Relaxed surfaces of Hf7Li8N12 (C2/m)

Miller indices refer to the conventional cell with roughly a = 5.5 Å, b = 9.5 Å, c = 10.6 Å, beta = 99.9°. A slab's termination, or an adsorbate's site, needn't be the most stable one. Unless it was free, the lattice is the bulk crystal's, which may come from another functional.

A (001) slab (Hf7Li8N12), relaxed in LDA:
27
Lattice="5.4945 0 0 -2.7475 4.7582 0 0 0 24.171" pbc="T T F"
Li 3.683 0 7.497
Li 0.906 1.569 7.497
Li -1.842 3.189 7.497
N 0 0 8.334
N 2.747 1.586 8.37
N 0 3.172 8.37
Hf 1.85 0 9.553
Hf -0.925 1.602 9.553
Hf 1.822 3.155 9.554
N 3.75 0 10.741
N 0.872 1.51 10.74
N -1.875 3.248 10.741
Hf 0 0 12.085
Li 2.747 1.586 12.085
Li 0 3.172 12.085
N 1.744 0 13.43
N -0.872 1.51 13.43
N 1.875 3.248 13.431
Hf 3.644 0 14.618
Hf 0.925 1.603 14.617
Hf -1.822 3.156 14.618
N 0 0 15.837
N 2.747 1.586 15.801
N 0 3.172 15.801
Li 1.811 0 16.674
Li -0.906 1.569 16.674
Li 1.841 3.19 16.674
